Relaxed structures from a DFT study of an As dangling bond (backed by one Al, one Ga and one In) near the interface of Al2O3 on As-terminated In0.5Ga0.5As(001)

They can include metastable forms and reference structures, such as a clean host or a free molecule. Learned potentials proposed many of the starting structures, and made any amorphous part.

A reaction's end (Al58As56Ga24H5In24O81, charge +1), relaxed in r2SCAN:
248
Lattice="11.849 0 0 0 11.7451 0 -0.5169 -0.4714 31.2563" pbc="T T T"
As 0.923 0.732 0.222
As 7.947 2.069 0.246
As 4.139 4.711 0.213
As 8.119 7.748 0.257
As 10.664 4.854 0.409
H 5.25 5.734 0.396
As 0.688 6.519 0.514
As 3.471 9.357 0.638
As 9.606 9.706 0.639
In 11.813 2.763 1.558
In 5.796 8.73 1.556
Ga 2.653 11.475 1.601
In 5.726 2.945 1.694
Ga 8.529 0.011 1.752
Ga 2.634 5.723 1.916
Ga 9.011 5.951 1.861
In 11.696 8.627 1.894
As 4.108 1.31 3.013
As 10.093 1.398 3.107
As 7.396 4.426 3.11
As 4.195 7.203 3.187
As 7.258 10.181 3.21
As 1.423 4.12 3.3
As 1.405 10.146 3.307
As 10.14 7.296 3.516
In 5.663 -0.068 4.639
Ga 8.7 2.843 4.573
Ga 2.856 2.733 4.675
In 5.727 5.729 4.69
Ga 2.818 8.652 4.676
In 11.598 11.637 4.664
In 11.728 5.655 4.774
Ga 8.659 8.765 4.766
As 1.431 1.307 6.128
As 7.331 1.377 6.076
As 4.135 10.167 6.145
As 4.177 4.216 6.159
As 10.029 4.243 6.158
As 1.462 7.198 6.165
As 7.294 7.242 6.161
As 10.048 10.198 6.195
Ga 8.682 -0.07 7.59
In 5.775 2.789 7.638
In 11.686 2.793 7.59
Ga 2.805 5.715 7.591
Ga 8.68 5.768 7.593
In 5.726 8.717 7.64
In 11.674 8.677 7.604
Ga 2.769 11.603 7.62
As 4.149 1.327 9.094
As 10.069 1.349 9.061
As 1.419 4.285 9.061
As 7.334 4.312 9.092
As 4.137 7.191 9.062
As 10.047 7.226 9.073
As 1.413 10.145 9.094
As 7.347 10.2 9.076
In 11.665 -0.108 10.538
Ga 2.788 2.829 10.521
Ga 8.731 2.84 10.499
In 11.633 5.728 10.518
Ga 2.77 8.635 10.521
Ga 8.697 8.725 10.54
In 5.768 -0.109 10.578
In 5.706 5.755 10.568
As 1.396 1.409 11.986
As 7.371 1.433 12
As 10.081 4.237 12.022
As 1.369 7.184 11.991
As 7.307 7.248 12.003
As 4.189 10.072 11.956
As 10.084 10.184 12.03
As 4.125 4.27 12.061
Ga 2.824 -0.13 13.266
Ga 8.766 0.005 13.441
Ga 8.659 5.721 13.378
In 5.804 2.867 13.537
Ga 2.672 5.703 13.481
In -0.185 8.67 13.481
In -0.152 2.847 13.572
In 5.733 8.662 13.566
As 4.151 1.271 14.775
As 1.467 10.257 14.767
As 7.393 10.31 14.85
As 9.976 7.146 14.851
As 3.994 7.158 14.946
As 7.323 4.447 15.046
As 10.117 1.396 15.091
As 1.39 4.286 15.152
Ga 8.697 8.753 16.219
Ga 2.861 8.918 16.294
In 5.639 -0.168 16.358
Ga 2.8 2.551 16.394
Ga 8.708 2.962 16.446
In -0.031 -0.133 16.461
In 11.521 5.823 16.496
In 5.509 5.739 16.552
As 0.732 8.043 17.539
As 6.585 7.982 17.52
As 2.136 0.584 17.75
As 4.577 3.539 17.741
As 10.622 9.541 17.667
H 8.456 0.35 17.75
As 7.343 1.392 17.767
As 4.706 9.645 17.89
As 9.99 4.522 18.247
H 0.963 7.819 19.02
H 10.234 10.75 19.207
Al 3.014 3.96 19.424
O 1.414 4.685 19.739
O 6.89 5.895 19.828
O 9.726 11.41 19.829
O 0.019 1.985 19.926
Al -0.157 3.776 19.85
Al 6.922 7.822 19.91
Al 1.593 1.063 20.04
Al 8.646 5.704 19.975
Al 7.449 1.778 20.192
O 6.946 9.591 20.218
O 4.516 0.368 20.325
O 8.796 7.483 20.398
O 9.153 2.268 20.528
Al 10.497 1.084 20.574
O 2.744 2.492 20.59
O 3.821 5.159 20.561
Al 8.295 10.631 20.606
Al 5.586 10.795 20.563
O 6.082 2.807 20.713
Al 4.48 1.978 20.777
O 7.149 0.171 20.897
Al 5.475 5.738 20.873
Al 2.132 5.84 21.039
O 5.452 7.506 21.077
O 1.058 -0.122 21.212
O 2.632 7.52 21.395
O 11.146 3.86 21.581
O 8.74 4.944 21.602
O 0.375 6.396 21.594
Al 9.863 8.206 21.675
O -0.307 8.898 21.829
O 9.146 9.847 21.911
Al 9.34 3.312 22.022
Al 4.144 8.312 22.005
O 4.734 10.031 21.995
O 10.52 0.76 22.314
O 6.238 5.126 22.403
Al 1.087 7.861 22.378
Al 0.647 10.413 22.362
O 4.391 2.673 22.498
Al 6.171 3.328 22.471
O 1.976 4.771 22.503
O 7.793 2.54 22.63
Al 0.173 4.995 22.629
Al 2.713 3.23 22.817
Al 7.916 5.887 22.926
O 9.292 7.145 23
O 1.937 9.412 23.013
O 1.241 2.422 23.333
Al 9.73 10.767 23.307
Al 11.409 1.861 23.386
Al 4.796 10.972 23.567
O 5.892 0.746 23.719
O 10.097 3.019 23.687
O 4.102 7.711 23.707
O 11.422 10.717 23.833
O 8.464 0.002 24.006
Al 7.475 1.472 24.013
O 3.538 0.51 24.114
O 1.233 7.311 24.077
O 7.088 7.068 24.213
O 6.117 3.14 24.309
O 11.445 5.177 24.317
Al 4.642 1.927 24.448
O 8.301 4.851 24.391
O 6.134 10.008 24.368
O 9.053 9.425 24.547
O 3.23 3.297 24.636
Al 8.802 7.694 24.637
Al 2.581 8.57 24.56
Al 5.391 7.173 24.778
O 3.769 9.962 24.838
Al 9.954 4.315 24.923
O -0.037 1.392 25.047
Al 7.703 10.443 24.982
Al 6.677 4.604 25.126
Al 1.523 2.379 25.243
O 5.122 5.468 25.266
Al 0.82 6.095 25.314
Al -0.124 -0.3 25.423
Al 3.028 -0.308 25.674
O 7.899 1.647 25.805
Al 3.608 4.614 25.829
O 2.476 5.892 25.929
O 1.367 10.725 25.932
O 9.577 6.932 25.957
Al 5.313 9.831 25.992
O 2.467 1.289 26.289
O 4.948 1.952 26.263
O 0.975 3.676 26.255
O 5.327 8.074 26.308
O 2.244 8.423 26.318
O 10.303 0.01 26.478
O 9.854 3.448 26.456
Al 9.53 1.652 26.608
O 7.103 10.231 26.607
Al 6.561 2.302 26.781
O 6.819 4.067 26.767
O 0.299 6.705 26.894
O 4.419 11.098 26.875
Al 10.586 7.529 27.251
O 11.148 9.231 27.255
Al 1.144 9.536 27.343
O 3.519 3.842 27.459
Al 2.142 6.963 27.481
Al 3.501 2.022 27.552
Al 1.1 3.646 27.993
Al 5.206 7.599 28.046
Al 10.622 10.797 27.995
O 3.837 6.504 28.241
Al 9.693 3.689 28.318
Al 7.692 9.989 28.272
O 9.384 1.911 28.376
O 6.904 1.992 28.44
Al 6.758 4.831 28.361
O 6.593 6.567 28.423
O 8.428 8.438 28.351
O 0.463 11.116 28.363
O 1.856 2.118 28.62
Al 4.752 11.197 28.648
O 11.353 4.083 28.7
O 1.68 5.284 28.703
O 1.773 8.426 28.66
O 9.048 11.091 28.725
O 8.466 4.895 28.77
O 10.35 6.735 28.841
O 4.701 9.14 28.774
O 4.46 1.318 28.906
Al 3.621 4.876 28.989
O 6.546 11.143 29.022
Al 8.449 6.842 29.105
Al 8.003 0.779 29.224
O 5.428 4.076 29.223
O 2.97 11.02 29.17
Al 1.549 0.443 29.35
Al -0.091 5.708 29.383
Al 3.058 9.259 29.585
Al 5.674 2.334 29.716
H 9.526 9.431 30.469

A reaction's end (Al58As56Ga24H5In24O81, charge +1), relaxed in r2SCAN:
248
Lattice="11.849 0 0 0 11.7451 0 -0.5169 -0.4714 31.2563" pbc="T T T"
As 0.914 0.73 0.232
As 4.138 4.722 0.231
As 7.948 2.064 0.251
As 8.117 7.751 0.267
As 10.664 4.865 0.427
H 5.251 5.743 0.411
As 0.687 6.529 0.529
As 3.462 9.352 0.643
As 9.603 9.71 0.648
In 11.81 2.767 1.567
In 5.793 8.736 1.561
Ga 2.648 11.473 1.605
In 5.728 2.949 1.699
Ga 8.527 0.013 1.76
Ga 2.633 5.732 1.932
Ga 9.009 5.96 1.875
In 11.693 8.636 1.905
As 4.106 1.313 3.014
As 10.09 1.403 3.118
As 7.396 4.431 3.118
As 4.196 7.211 3.2
As 7.255 10.185 3.219
As 1.423 4.123 3.309
As 1.404 10.151 3.319
As 10.14 7.304 3.529
In 5.661 -0.061 4.644
Ga 8.697 2.851 4.581
Ga 2.859 2.735 4.68
In 5.73 5.735 4.698
Ga 2.817 8.659 4.687
In 11.597 11.642 4.674
In 11.728 5.66 4.78
Ga 8.658 8.773 4.775
As 1.433 1.311 6.135
As 7.324 1.387 6.085
As 4.182 4.218 6.165
As 10.029 4.251 6.165
As 1.462 7.203 6.174
As 7.297 7.247 6.171
As 4.134 10.176 6.153
As 10.047 10.204 6.207
Ga 8.677 -0.058 7.591
In 11.686 2.798 7.59
Ga 2.809 5.716 7.592
Ga 8.686 5.777 7.603
In 5.729 8.726 7.643
In 11.675 8.68 7.614
Ga 2.767 11.606 7.631
In 5.771 2.796 7.658
As 4.139 1.331 9.112
As 10.07 1.354 9.06
As 1.422 4.287 9.059
As 7.346 4.316 9.104
As 4.141 7.195 9.059
As 10.053 7.23 9.092
As 1.412 10.148 9.108
As 7.345 10.214 9.079
In 11.652 -0.108 10.543
Ga 2.764 2.826 10.535
Ga 8.748 2.845 10.509
In 11.649 5.725 10.525
Ga 2.775 8.629 10.523
Ga 8.706 8.753 10.541
In 5.764 -0.104 10.588
In 5.72 5.77 10.565
As 1.35 1.418 12.012
As 7.387 1.431 12.001
As 10.116 4.227 12.04
As 4.126 4.277 12.038
As 1.376 7.187 12.001
As 7.315 7.281 11.991
As 4.177 10.074 11.961
As 10.085 10.196 12.056
Ga 2.762 -0.157 13.254
Ga 8.715 5.777 13.329
Ga 8.761 0.017 13.479
In 5.803 2.876 13.497
Ga 2.688 5.694 13.47
In -0.172 8.675 13.496
In 5.752 8.697 13.571
In -0.193 2.812 13.672
As 4.17 1.226 14.693
As 1.438 10.265 14.813
As 7.38 4.463 14.936
As 4.003 7.171 14.918
As 10.004 7.152 14.865
As 7.428 10.302 14.891
As 10.05 1.372 15.228
As 1.441 4.274 15.171
Ga 2.838 2.464 16.31
Ga 8.836 8.808 16.296
Ga 2.865 8.897 16.296
In 5.625 -0.161 16.351
In 5.699 5.861 16.397
Ga 8.587 3.004 16.51
In 11.545 5.798 16.495
In -0.084 -0.213 16.596
H 8.267 11.421 17.247
As 0.783 7.988 17.514
As 6.648 8.034 17.525
As 4.692 3.617 17.579
As 2.147 0.595 17.744
As 6.639 1.979 17.762
H 8.68 -0.174 17.855
As 10.681 9.477 17.927
As 4.717 9.642 17.88
As 10.002 4.514 18.247
H 1.109 7.702 18.966
Al 3.11 3.856 19.451
O 9.579 -0.189 19.689
O 1.492 4.607 19.685
Al -0.119 3.74 19.833
O 6.908 5.876 19.809
O -0.002 1.951 19.92
Al 6.948 7.827 19.918
Al 1.577 1.035 20.039
Al 8.665 5.707 19.981
Al 7.371 1.814 20.161
O 6.963 9.593 20.208
O 4.454 0.282 20.392
O 8.793 7.482 20.392
Al 10.372 1.096 20.467
O 2.798 2.425 20.531
O 9.068 2.36 20.478
O 3.866 5.126 20.512
Al 8.33 10.692 20.478
Al 5.61 10.77 20.589
O 7.092 0.188 20.815
O 5.973 2.776 20.784
Al 5.507 5.727 20.862
Al 4.439 1.847 20.961
Al 2.163 5.809 20.989
O 5.475 7.491 21.072
O 1.146 -0.126 21.255
O 2.668 7.484 21.381
O 0.413 6.369 21.534
O 11.166 3.849 21.56
O 8.755 4.967 21.616
Al 9.854 8.258 21.649
O -0.288 8.877 21.821
O 9.158 9.903 21.834
Al 9.324 3.319 22.003
Al 4.167 8.287 22.011
O 4.765 9.994 22.023
O 10.485 0.792 22.247
Al 1.107 7.834 22.346
Al 0.671 10.39 22.345
O 6.24 5.129 22.408
Al 6.15 3.34 22.506
O 1.997 4.772 22.48
O 7.776 2.564 22.637
O 4.335 2.662 22.592
Al 0.183 4.997 22.602
Al 7.927 5.905 22.934
Al 2.706 3.281 22.959
O 9.294 7.176 22.978
O 1.955 9.381 23
Al 9.737 10.868 23.192
Al 11.402 1.86 23.343
O 1.235 2.443 23.375
Al 4.797 10.96 23.576
O 5.883 0.762 23.7
O 10.094 3.023 23.663
O 4.114 7.692 23.715
O 11.417 10.749 23.776
O 8.471 0.034 23.987
Al 7.468 1.486 24.01
O 3.54 0.499 24.139
O 1.245 7.284 24.05
O 7.098 7.082 24.212
O 6.106 3.148 24.336
O -0.395 5.17 24.298
O 8.304 4.859 24.398
O 6.148 10.034 24.381
Al 4.634 1.919 24.477
Al 2.589 8.553 24.548
O 9.071 9.455 24.5
Al 8.819 7.732 24.615
O 3.218 3.312 24.715
Al 5.408 7.179 24.79
O 3.774 9.947 24.845
Al 9.959 4.307 24.905
O -0.081 1.382 25.027
Al 7.736 10.461 24.967
Al 6.689 4.611 25.146
Al 1.471 2.355 25.29
O 5.133 5.479 25.297
Al 0.811 6.104 25.305
Al -0.153 -0.32 25.388
Al 3.019 -0.327 25.683
O 7.891 1.646 25.805
Al 3.623 4.63 25.879
O 2.457 5.877 25.943
O 9.576 6.961 25.942
O 1.344 10.716 25.913
Al 5.336 9.84 25.997
O 2.451 1.27 26.31
O 4.943 1.941 26.285
O 0.933 3.649 26.296
O 5.342 8.083 26.32
O 2.229 8.413 26.305
O 9.849 3.448 26.444
O 10.293 -0.004 26.472
Al 9.533 1.647 26.592
O 7.132 10.243 26.6
Al 6.56 2.297 26.791
O 6.818 4.062 26.784
O 0.288 6.704 26.887
O 4.417 11.087 26.885
Al 10.577 7.53 27.25
O 11.142 9.229 27.259
Al 1.134 9.531 27.332
O 3.514 3.836 27.491
Al 2.127 6.958 27.482
Al 3.491 2.014 27.569
Al 1.085 3.639 28.026
Al 10.624 10.799 27.992
Al 5.203 7.597 28.054
O 3.83 6.498 28.238
Al 9.686 3.686 28.301
Al 7.701 9.989 28.267
O 9.382 1.907 28.361
Al 6.754 4.825 28.379
O 6.586 6.561 28.439
O 8.422 8.433 28.356
O 0.466 11.112 28.363
O 6.903 1.989 28.451
O 1.853 2.112 28.643
O 11.336 4.077 28.724
O 1.665 5.283 28.721
O 1.769 8.425 28.653
O 9.055 11.088 28.736
Al 4.751 11.189 28.657
O 8.465 4.891 28.776
O 10.345 6.734 28.842
O 4.695 9.133 28.788
O 4.457 1.31 28.919
Al 3.612 4.878 29.011
O 6.549 11.136 29.019
Al 8.444 6.84 29.112
Al 8.007 0.776 29.224
O 5.426 4.071 29.244
O 2.969 11.016 29.182
Al 1.544 0.433 29.359
Al -0.107 5.704 29.401
Al 3.049 9.255 29.587
Al 5.672 2.327 29.724
H 9.521 9.437 30.478

A reaction's end (Al58As56Ga24H5In24O81, charge +1), relaxed in HSE06:
248
Lattice="11.849 0 0 0 11.7451 0 -0.5169 -0.4714 31.2563" pbc="T T T"
As 0.916 0.729 0.22
As 7.956 2.076 0.245
As 4.154 4.72 0.21
As 8.119 7.752 0.269
As 10.666 4.846 0.402
H 5.26 5.748 0.394
As 0.675 6.512 0.509
As 3.458 9.339 0.64
As 9.6 9.698 0.647
In 11.817 2.763 1.555
In 5.791 8.737 1.553
Ga 2.655 11.475 1.592
Ga 8.529 0.011 1.75
In 5.721 2.944 1.686
Ga 2.635 5.729 1.904
Ga 9.01 5.942 1.857
In 11.695 8.623 1.887
As 4.112 1.31 3.007
As 10.097 1.4 3.101
As 7.39 4.42 3.103
As 4.199 7.207 3.178
As 7.252 10.184 3.203
As 1.419 4.127 3.29
As 1.4 10.145 3.296
As 10.144 7.292 3.508
In 5.663 -0.067 4.636
Ga 8.7 2.843 4.57
Ga 2.853 2.736 4.668
In 5.727 5.731 4.681
Ga 2.815 8.654 4.67
In 11.599 11.635 4.657
In 11.728 5.657 4.769
Ga 8.657 8.764 4.758
As 1.423 1.31 6.121
As 7.326 1.378 6.073
As 4.136 10.17 6.139
As 4.18 4.221 6.151
As 10.033 4.246 6.154
As 1.455 7.202 6.161
As 7.288 7.243 6.154
As 10.051 10.199 6.188
Ga 8.681 -0.069 7.587
In 5.772 2.794 7.632
In 11.684 2.796 7.586
Ga 2.804 5.718 7.588
Ga 8.68 5.771 7.59
In 5.725 8.719 7.633
In 11.672 8.681 7.599
Ga 2.768 11.608 7.617
As 4.152 1.333 9.091
As 10.073 1.352 9.059
As 1.413 4.288 9.058
As 7.328 4.315 9.088
As 4.14 7.196 9.059
As 10.051 7.23 9.072
As 1.406 10.149 9.091
As 7.341 10.201 9.072
In 11.664 -0.104 10.537
Ga 2.788 2.835 10.521
Ga 8.729 2.843 10.497
In 11.635 5.734 10.515
Ga 2.769 8.641 10.52
Ga 8.696 8.729 10.54
In 5.769 -0.105 10.572
In 5.706 5.76 10.565
As 1.391 1.415 11.986
As 7.365 1.435 12
As 10.084 4.244 12.019
As 1.366 7.19 11.992
As 7.301 7.253 12.002
As 4.194 10.079 11.954
As 10.087 10.189 12.03
As 4.129 4.277 12.061
Ga 2.826 -0.122 13.265
Ga 8.764 0.009 13.443
Ga 8.657 5.725 13.377
In 5.802 2.87 13.537
Ga 2.674 5.711 13.484
In -0.185 8.675 13.481
In -0.154 2.854 13.569
In 5.731 8.669 13.564
As 4.153 1.279 14.781
As 1.467 10.26 14.765
As 3.999 7.171 14.949
As 9.978 7.152 14.85
As 7.383 10.313 14.852
As 7.316 4.451 15.047
As 10.121 1.405 15.09
As 1.383 4.294 15.152
Ga 8.696 8.759 16.215
Ga 2.861 8.929 16.3
In 5.639 -0.159 16.361
In -0.025 -0.125 16.449
Ga 2.795 2.561 16.396
Ga 8.71 2.972 16.449
In 5.504 5.744 16.55
In 11.519 5.833 16.496
As 6.577 7.988 17.519
As 0.719 8.057 17.527
As 10.625 9.556 17.647
H 8.462 0.355 17.749
As 2.146 0.575 17.741
As 4.587 3.54 17.739
As 7.347 1.395 17.767
As 4.719 9.65 17.887
As 9.999 4.524 18.249
H 0.946 7.831 19.007
H 10.232 10.776 19.214
Al 3.022 3.951 19.431
O 1.424 4.677 19.748
O 6.894 5.896 19.835
O 9.728 11.412 19.837
O 0.022 1.982 19.922
Al -0.148 3.772 19.858
Al 6.921 7.818 19.912
Al 1.589 1.05 20.035
Al 8.649 5.703 19.982
Al 7.452 1.77 20.196
O 6.949 9.585 20.226
O 4.522 0.356 20.334
O 8.799 7.48 20.401
O 9.155 2.265 20.531
Al 10.505 1.086 20.584
O 2.752 2.477 20.586
O 3.829 5.153 20.567
Al 8.297 10.627 20.607
Al 5.591 10.787 20.57
O 6.083 2.791 20.719
Al 4.482 1.964 20.782
O 7.152 0.162 20.894
Al 5.48 5.733 20.877
Al 2.141 5.831 21.049
O 5.453 7.499 21.082
O 1.032 -0.134 21.201
O 2.636 7.513 21.401
O 11.156 3.85 21.588
O 8.747 4.938 21.606
O 0.389 6.381 21.602
Al 9.852 8.203 21.683
O -0.315 8.878 21.837
O 9.15 9.848 21.913
Al 9.345 3.304 22.026
Al 4.147 8.306 22.01
O 4.737 10.025 22.003
O 10.524 0.775 22.319
O 6.245 5.114 22.402
Al 1.089 7.851 22.379
Al 0.629 10.402 22.356
O 4.395 2.664 22.5
Al 6.174 3.316 22.473
O 1.989 4.764 22.509
O 7.796 2.532 22.634
Al 0.188 4.982 22.637
Al 2.724 3.226 22.826
Al 7.916 5.871 22.929
O 9.268 7.146 23.002
O 1.923 9.408 23.009
O 1.248 2.429 23.336
Al 9.716 10.746 23.326
Al 11.417 1.868 23.382
Al 4.793 10.967 23.575
O 5.895 0.741 23.73
O 10.103 3.021 23.689
O 4.099 7.713 23.712
O 11.409 10.712 23.834
O 8.458 -0.006 24.018
Al 7.476 1.47 24.019
O 3.546 0.505 24.121
O 1.236 7.307 24.076
O 7.077 7.04 24.233
O 6.123 3.136 24.311
O -0.397 5.173 24.324
O 8.307 4.846 24.395
O 6.122 10.003 24.379
Al 4.647 1.921 24.456
O 9.029 9.416 24.545
O 3.237 3.292 24.639
Al 8.785 7.684 24.642
Al 2.573 8.571 24.556
Al 5.379 7.164 24.786
O 3.761 9.959 24.841
Al 9.959 4.308 24.924
O -0.021 1.388 25.035
Al 7.688 10.44 24.987
Al 6.673 4.612 25.119
Al 1.532 2.373 25.242
O 5.108 5.46 25.265
Al 0.82 6.105 25.319
Al -0.121 -0.297 25.419
Al 3.029 -0.31 25.677
O 7.9 1.65 25.808
Al 3.597 4.607 25.835
O 2.471 5.891 25.936
O 1.366 10.726 25.933
O 9.581 6.948 25.959
Al 5.304 9.822 25.999
O 2.474 1.286 26.289
O 4.951 1.956 26.267
O 0.991 3.665 26.257
O 5.317 8.066 26.313
O 2.229 8.422 26.31
O 10.317 0.027 26.482
O 9.857 3.445 26.458
Al 9.524 1.657 26.617
O 7.094 10.219 26.61
Al 6.562 2.315 26.775
O 6.817 4.078 26.761
O 0.298 6.707 26.901
O 4.416 11.092 26.876
Al 10.585 7.534 27.255
O 11.146 9.236 27.26
Al 1.14 9.537 27.341
O 3.516 3.84 27.463
Al 2.142 6.968 27.479
Al 3.502 2.02 27.554
Al 1.11 3.642 27.993
Al 10.628 10.805 27.994
Al 5.203 7.596 28.053
O 3.832 6.505 28.245
Al 9.694 3.693 28.323
Al 7.693 9.991 28.272
O 9.382 1.917 28.38
O 6.906 1.996 28.432
Al 6.758 4.833 28.359
O 6.589 6.568 28.431
O 8.423 8.441 28.365
O 0.47 11.111 28.366
O 1.862 2.112 28.62
Al 4.756 11.199 28.646
O 11.358 4.082 28.691
O 1.681 5.277 28.707
O 1.783 8.433 28.652
O 9.049 11.096 28.714
O 8.464 4.899 28.766
O 10.348 6.734 28.839
O 4.705 9.139 28.776
O 4.465 1.317 28.903
Al 3.616 4.876 28.988
O 6.55 11.146 29.019
Al 8.447 6.845 29.111
Al 7.999 0.781 29.219
O 5.431 4.075 29.22
O 2.982 11.022 29.181
Al 1.555 0.439 29.353
Al -0.091 5.706 29.372
Al 3.063 9.261 29.585
Al 5.679 2.335 29.706
H 9.503 9.435 30.475

A reaction's end (Al58As56Ga24H5In24O81, charge +1), relaxed in HSE06:
248
Lattice="11.849 0 0 0 11.7451 0 -0.5169 -0.4714 31.2563" pbc="T T T"
As 0.912 0.729 0.232
As 7.954 2.068 0.25
As 4.154 4.729 0.227
As 8.118 7.755 0.279
As 10.667 4.859 0.42
H 5.261 5.757 0.407
As 0.676 6.522 0.524
As 3.453 9.337 0.645
As 9.598 9.702 0.656
In 11.812 2.767 1.564
In 5.789 8.74 1.557
Ga 2.652 11.474 1.599
In 5.723 2.947 1.691
Ga 8.526 0.012 1.759
Ga 2.634 5.737 1.918
Ga 9.009 5.951 1.871
In 11.693 8.631 1.896
As 4.111 1.313 3.012
As 10.094 1.403 3.112
As 7.39 4.424 3.11
As 4.2 7.213 3.19
As 7.249 10.186 3.213
As 1.419 4.13 3.299
As 1.4 10.149 3.308
As 10.145 7.301 3.521
In 5.66 -0.062 4.643
Ga 8.697 2.849 4.579
Ga 2.855 2.737 4.674
In 5.729 5.736 4.689
Ga 2.815 8.658 4.68
In 11.598 11.639 4.666
In 11.728 5.662 4.775
Ga 8.657 8.771 4.768
As 1.425 1.311 6.129
As 7.319 1.387 6.082
As 4.135 10.176 6.149
As 4.184 4.221 6.158
As 10.033 4.252 6.161
As 1.456 7.204 6.171
As 7.292 7.246 6.164
As 10.05 10.204 6.201
Ga 8.676 -0.059 7.589
In 11.685 2.799 7.587
Ga 2.808 5.719 7.589
Ga 8.687 5.778 7.601
In 5.728 8.726 7.637
In 11.674 8.683 7.611
Ga 2.766 11.609 7.628
In 5.77 2.799 7.652
As 4.143 1.335 9.108
As 10.073 1.357 9.06
As 1.416 4.288 9.057
As 7.339 4.318 9.101
As 4.144 7.199 9.058
As 10.057 7.234 9.09
As 1.406 10.151 9.107
As 7.339 10.213 9.075
In 11.651 -0.105 10.544
Ga 2.765 2.83 10.534
Ga 8.745 2.848 10.509
In 11.65 5.731 10.523
Ga 2.776 8.634 10.523
Ga 8.705 8.755 10.542
In 5.764 -0.101 10.582
In 5.719 5.774 10.564
As 1.347 1.423 12.012
As 7.38 1.432 12.002
As 10.117 4.236 12.038
As 4.13 4.282 12.04
As 1.373 7.192 12.003
As 7.308 7.285 11.993
As 4.184 10.081 11.961
As 10.087 10.199 12.058
Ga 2.766 -0.148 13.254
Ga 8.711 5.782 13.331
Ga 8.76 0.021 13.482
In 5.801 2.878 13.498
Ga 2.69 5.701 13.473
In -0.172 8.68 13.498
In 5.752 8.704 13.572
In -0.191 2.823 13.664
As 4.172 1.234 14.703
As 1.441 10.268 14.811
As 7.374 4.463 14.941
As 4.01 7.181 14.923
As 10.004 7.16 14.869
As 7.418 10.309 14.899
As 10.06 1.383 15.22
As 1.433 4.282 15.172
Ga 2.832 2.475 16.315
Ga 8.834 8.819 16.295
Ga 2.864 8.905 16.302
In 5.621 -0.155 16.358
In 5.699 5.866 16.399
Ga 8.594 3.009 16.513
In 11.541 5.807 16.498
In -0.075 -0.2 16.58
H 8.328 -0.228 17.199
As 0.768 8.005 17.502
As 6.64 8.041 17.527
As 4.702 3.617 17.584
As 2.155 0.588 17.743
H 8.715 -0.119 17.834
As 6.634 1.985 17.764
As 10.683 9.501 17.908
As 4.726 9.644 17.88
As 10.009 4.513 18.252
H 1.093 7.72 18.954
Al 3.117 3.845 19.465
O 9.565 -0.185 19.693
O 1.501 4.595 19.695
Al -0.112 3.729 19.843
O 6.911 5.88 19.818
O -0.004 1.941 19.924
Al 6.946 7.825 19.922
Al 1.573 1.02 20.043
Al 8.667 5.708 19.99
Al 7.373 1.805 20.165
O 6.962 9.589 20.218
O 4.452 0.271 20.402
O 8.795 7.482 20.395
Al 10.369 1.09 20.474
O 2.802 2.413 20.543
O 9.067 2.357 20.482
O 3.872 5.12 20.519
Al 8.326 10.691 20.484
Al 5.607 10.762 20.595
O 7.085 0.181 20.813
O 5.975 2.762 20.79
Al 5.51 5.724 20.869
Al 4.443 1.835 20.967
Al 2.17 5.799 21
O 5.474 7.485 21.08
O 1.13 -0.143 21.253
O 2.67 7.475 21.387
O 0.425 6.352 21.543
O 11.173 3.84 21.567
O 8.761 4.962 21.62
Al 9.842 8.257 21.659
O -0.296 8.857 21.83
O 9.16 9.906 21.837
Al 9.327 3.312 22.007
Al 4.165 8.281 22.017
O 4.764 9.987 22.03
O 10.484 0.791 22.252
Al 1.108 7.821 22.349
Al 0.655 10.376 22.345
O 6.246 5.118 22.409
Al 6.154 3.329 22.51
O 2.008 4.763 22.486
O 7.779 2.556 22.643
O 4.342 2.651 22.596
Al 0.197 4.981 22.611
Al 7.928 5.891 22.939
Al 2.714 3.269 22.956
O 9.27 7.177 22.981
O 1.943 9.371 22.999
Al 9.727 10.861 23.205
Al 11.409 1.858 23.336
O 1.238 2.446 23.37
Al 4.793 10.954 23.583
O 5.884 0.756 23.713
O 10.1 3.018 23.662
O 4.111 7.692 23.721
O 11.407 10.741 23.78
O 8.465 0.029 23.998
Al 7.466 1.485 24.019
O 3.546 0.492 24.144
O 1.248 7.275 24.052
O 7.089 7.053 24.233
O 6.112 3.144 24.339
O -0.39 5.163 24.305
O 8.311 4.852 24.402
O 6.136 10.027 24.388
Al 4.637 1.912 24.483
Al 2.582 8.55 24.547
O 9.049 9.449 24.494
Al 8.805 7.726 24.619
O 3.221 3.305 24.712
Al 5.397 7.17 24.798
O 3.766 9.943 24.848
Al 9.965 4.293 24.903
O -0.063 1.375 25.011
Al 7.721 10.457 24.968
Al 6.686 4.619 25.139
Al 1.48 2.351 25.284
O 5.12 5.47 25.294
Al 0.81 6.106 25.311
Al -0.148 -0.317 25.387
Al 3.02 -0.329 25.685
O 7.89 1.647 25.81
Al 3.612 4.622 25.88
O 2.453 5.875 25.949
O 9.578 6.98 25.944
O 1.343 10.717 25.918
Al 5.328 9.831 26.003
O 2.457 1.268 26.307
O 4.943 1.946 26.287
O 0.946 3.639 26.294
O 5.333 8.075 26.325
O 2.214 8.41 26.299
O 9.852 3.441 26.445
O 10.309 0.014 26.478
Al 9.524 1.649 26.603
O 7.124 10.232 26.599
Al 6.558 2.31 26.785
O 6.816 4.073 26.779
O 0.287 6.705 26.894
O 4.415 11.082 26.884
Al 10.577 7.535 27.253
O 11.14 9.234 27.264
Al 1.13 9.531 27.332
O 3.509 3.834 27.492
Al 2.127 6.963 27.479
Al 3.49 2.013 27.569
Al 1.093 3.636 28.022
Al 10.629 10.806 27.992
Al 5.199 7.594 28.06
O 3.825 6.498 28.242
Al 9.686 3.689 28.305
Al 7.7 9.992 28.265
O 9.377 1.913 28.366
O 6.902 1.993 28.442
Al 6.754 4.828 28.377
O 6.582 6.562 28.448
O 8.415 8.438 28.372
O 0.47 11.107 28.368
O 1.856 2.107 28.641
O 1.779 8.431 28.646
O 11.34 4.077 28.713
O 1.666 5.276 28.724
O 9.054 11.094 28.724
Al 4.753 11.191 28.653
O 8.463 4.894 28.772
O 10.341 6.734 28.839
O 4.699 9.133 28.79
O 4.459 1.31 28.915
Al 3.607 4.877 29.008
O 6.55 11.14 29.015
Al 8.441 6.843 29.117
Al 8 0.778 29.218
O 5.428 4.07 29.239
O 2.978 11.018 29.19
Al 1.549 0.43 29.361
Al -0.108 5.702 29.39
Al 3.054 9.257 29.588
Al 5.674 2.328 29.714
H 9.498 9.441 30.484
